Relaxed structures: I41/amd MoB(001) on R-3m Bi(0001)

9 cells of MoB(001) on 5 of Bi(0001), with [1-10] along [1-210]; the film is strained by +2.7% and −1.2% in the plane and −0.4% along its normal. The learned potential PET-MAD placed the film on the substrate, for up to three pairs of terminations. DFT then relaxed up to 6 Å on each side of the interface, with the rest of the substrate held and the rest of the film rigid, and the same atoms of each slab alone.

The interface (54 B, 30 Bi and 54 Mo atoms), relaxed in r2SCAN+rVV10:
138
Lattice="4.5237 0 0 -2.2618 19.5881 0 0 0 38.4" pbc="T T F"
Bi -0.006 2.616 7.537
Bi 2.256 6.534 7.537
Bi -0.006 10.451 7.537
Bi 2.256 14.369 7.537
Bi -0.006 18.286 7.537
Bi 4.516 0.007 9.137
Bi 2.254 3.924 9.137
Bi -0.007 7.842 9.137
Bi 2.254 11.76 9.137
Bi -0.007 15.677 9.137
Bi 2.259 1.305 11.684
Bi -0.003 5.222 11.684
Bi 2.259 9.14 11.684
Bi -0.003 13.058 11.684
Bi 2.259 16.975 11.684
Bi -0.002 2.645 13.31
Bi 2.259 6.516 13.312
Bi -0.004 10.472 13.322
Bi 2.26 14.383 13.303
Bi -0.003 18.273 13.327
Bi -0.009 7.933 15.516
Bi 4.504 0.019 15.573
Bi 2.234 11.687 15.66
Bi -0.02 15.676 15.833
Bi 2.271 3.913 16.192
Bi 2.252 9.084 17.227
Bi 2.243 17.108 17.285
Bi 2.244 1.022 17.408
Bi 0.008 5.547 17.438
Bi -0.033 12.957 17.35
B -0.017 4.307 19.835
B 2.244 6.513 19.805
B -0.017 8.695 19.775
B 2.245 10.889 19.82
B -0.017 13.053 19.805
B 2.245 15.214 19.807
B -0.018 17.401 19.799
B 2.243 19.585 19.805
B 2.24 2.186 19.859
Mo 2.243 0.007 20.135
Mo -0.016 6.496 20.145
Mo 2.246 8.708 20.1
Mo 2.242 17.393 20.127
Mo -0.016 2.158 20.23
Mo 2.239 4.34 20.188
Mo -0.016 10.867 20.213
Mo 2.245 13.055 20.216
Mo -0.018 15.233 20.212
Mo -0.016 8.694 22.04
Mo 2.242 2.157 22.075
Mo -0.017 4.349 22.063
Mo 2.243 6.525 22.052
Mo 2.245 10.862 22.064
Mo -0.018 13.047 22.06
Mo 2.242 15.234 22.06
Mo -0.02 17.404 22.054
Mo 2.243 19.568 22.062
B -0.019 2.162 22.728
B 2.243 4.346 22.723
B -0.019 6.523 22.72
B 2.245 8.692 22.719
B -0.016 10.864 22.725
B 2.245 13.047 22.724
B -0.02 15.232 22.726
B 2.242 17.403 22.727
B -0.018 19.571 22.725
B 1.109 1.072 23.771
B 3.375 3.256 23.773
B 1.115 5.434 23.764
B 3.374 7.608 23.759
B 1.112 9.777 23.764
B -1.15 11.959 23.766
B 1.114 14.136 23.766
B -1.149 16.316 23.766
B 1.111 18.488 23.767
Mo 3.374 1.075 24.479
Mo 1.112 3.254 24.476
Mo 3.374 5.433 24.474
Mo 1.111 7.608 24.473
Mo 3.374 9.781 24.473
Mo 1.111 11.958 24.472
Mo -1.148 14.137 24.47
Mo 1.112 16.312 24.476
Mo -1.149 18.488 24.479
Mo 1.112 1.077 26.249
Mo 3.374 3.253 26.249
Mo 1.112 5.43 26.249
Mo 3.374 7.606 26.249
Mo 1.112 9.783 26.249
Mo -1.15 11.959 26.249
Mo 1.112 14.136 26.249
Mo -1.15 16.312 26.249
Mo 1.112 18.489 26.249
B 3.374 1.076 26.944
B 1.113 3.252 26.944
B 3.374 5.428 26.944
B 1.113 7.605 26.944
B 3.374 9.781 26.944
B 1.113 11.958 26.944
B -1.149 14.134 26.944
B 1.113 16.311 26.944
B -1.149 18.487 26.944
B -0.019 2.164 28.015
B 2.243 4.34 28.015
B -0.019 6.517 28.015
B 2.243 8.693 28.015
B -0.019 10.87 28.015
B 2.243 13.046 28.015
B -0.019 15.222 28.015
B 2.243 17.399 28.015
B -0.019 19.575 28.015
Mo 2.244 2.164 28.641
Mo -0.018 4.34 28.641
Mo 2.244 6.517 28.641
Mo -0.018 8.693 28.641
Mo 2.244 10.87 28.641
Mo -0.018 13.046 28.641
Mo 2.244 15.222 28.641
Mo -0.018 17.399 28.641
Mo 2.244 19.575 28.641
Mo -0.018 2.168 30.536
Mo 2.244 4.344 30.536
Mo -0.018 6.521 30.536
Mo 2.244 8.697 30.536
Mo -0.018 10.874 30.536
Mo 2.244 13.05 30.536
Mo -0.018 15.226 30.536
Mo 2.244 17.403 30.536
Mo -0.018 19.579 30.536
B 2.245 2.168 30.863
B -0.017 4.344 30.863
B 2.245 6.521 30.863
B -0.017 8.697 30.863
B 2.245 10.874 30.863
B -0.017 13.05 30.863
B 2.245 15.227 30.863
B -0.017 17.403 30.863
B 2.245 19.579 30.863

The strained slab of I41/amd MoB(001) alone (54 B and 54 Mo atoms), relaxed in r2SCAN+rVV10:
108
Lattice="4.5237 0 0 -2.2618 19.5881 0 0 0 25.6" pbc="T T F"
B 2.238 2.164 7.239
B -0.024 4.341 7.239
B 2.238 6.517 7.239
B -0.024 8.694 7.239
B 2.238 10.87 7.239
B -0.024 13.047 7.239
B 2.238 15.223 7.239
B -0.024 17.399 7.239
B 2.238 19.576 7.239
Mo -0.024 2.164 7.65
Mo 2.238 4.341 7.65
Mo -0.024 6.517 7.65
Mo 2.238 8.694 7.65
Mo -0.024 10.87 7.65
Mo 2.238 13.047 7.65
Mo -0.024 15.223 7.65
Mo 2.238 17.4 7.65
Mo -0.024 19.576 7.65
Mo 2.238 2.164 9.493
Mo -0.024 4.341 9.493
Mo 2.238 6.517 9.493
Mo -0.024 8.694 9.493
Mo 2.238 10.87 9.493
Mo -0.024 13.047 9.493
Mo 2.238 15.223 9.493
Mo -0.024 17.399 9.493
Mo 2.238 19.576 9.493
B -0.024 2.164 10.167
B 2.238 4.341 10.167
B -0.024 6.517 10.167
B 2.238 8.694 10.167
B -0.024 10.87 10.167
B 2.238 13.047 10.167
B -0.024 15.223 10.167
B 2.238 17.399 10.167
B -0.024 19.576 10.167
B 1.107 1.076 11.206
B 3.369 3.252 11.206
B 1.107 5.429 11.206
B 3.369 7.605 11.206
B 1.107 9.782 11.206
B -1.155 11.958 11.206
B 1.107 14.135 11.206
B -1.155 16.311 11.206
B 1.107 18.488 11.206
Mo 3.369 1.076 11.907
Mo 1.107 3.252 11.907
Mo 3.369 5.429 11.907
Mo 1.107 7.605 11.907
Mo 3.369 9.782 11.907
Mo 1.107 11.958 11.907
Mo -1.155 14.135 11.907
Mo 1.107 16.311 11.907
Mo -1.155 18.488 11.907
Mo 1.107 1.076 13.687
Mo 3.369 3.253 13.687
Mo 1.107 5.429 13.687
Mo 3.369 7.605 13.687
Mo 1.107 9.782 13.687
Mo -1.155 11.958 13.687
Mo 1.107 14.135 13.687
Mo -1.155 16.311 13.687
Mo 1.107 18.488 13.687
B 3.369 1.075 14.382
B 1.107 3.251 14.382
B 3.369 5.428 14.382
B 1.107 7.604 14.382
B 3.369 9.781 14.382
B 1.107 11.957 14.382
B -1.155 14.133 14.382
B 1.107 16.31 14.382
B -1.155 18.486 14.382
B -0.024 2.163 15.454
B 2.238 4.339 15.454
B -0.024 6.516 15.454
B 2.238 8.692 15.454
B -0.024 10.869 15.454
B 2.238 13.045 15.454
B -0.024 15.222 15.454
B 2.238 17.398 15.454
B -0.024 19.575 15.454
Mo 2.239 2.163 16.079
Mo -0.023 4.339 16.079
Mo 2.239 6.516 16.079
Mo -0.023 8.692 16.079
Mo 2.239 10.869 16.079
Mo -0.023 13.045 16.079
Mo 2.239 15.222 16.079
Mo -0.023 17.398 16.079
Mo 2.239 19.575 16.079
Mo -0.023 2.167 17.974
Mo 2.239 4.343 17.974
Mo -0.023 6.52 17.974
Mo 2.239 8.696 17.974
Mo -0.023 10.873 17.974
Mo 2.239 13.049 17.974
Mo -0.023 15.226 17.974
Mo 2.239 17.402 17.974
Mo -0.023 19.579 17.974
B 2.239 2.167 18.301
B -0.023 4.343 18.301
B 2.239 6.52 18.301
B -0.023 8.696 18.301
B 2.239 10.873 18.301
B -0.023 13.049 18.301
B 2.239 15.226 18.301
B -0.023 17.402 18.301
B 2.239 19.579 18.301
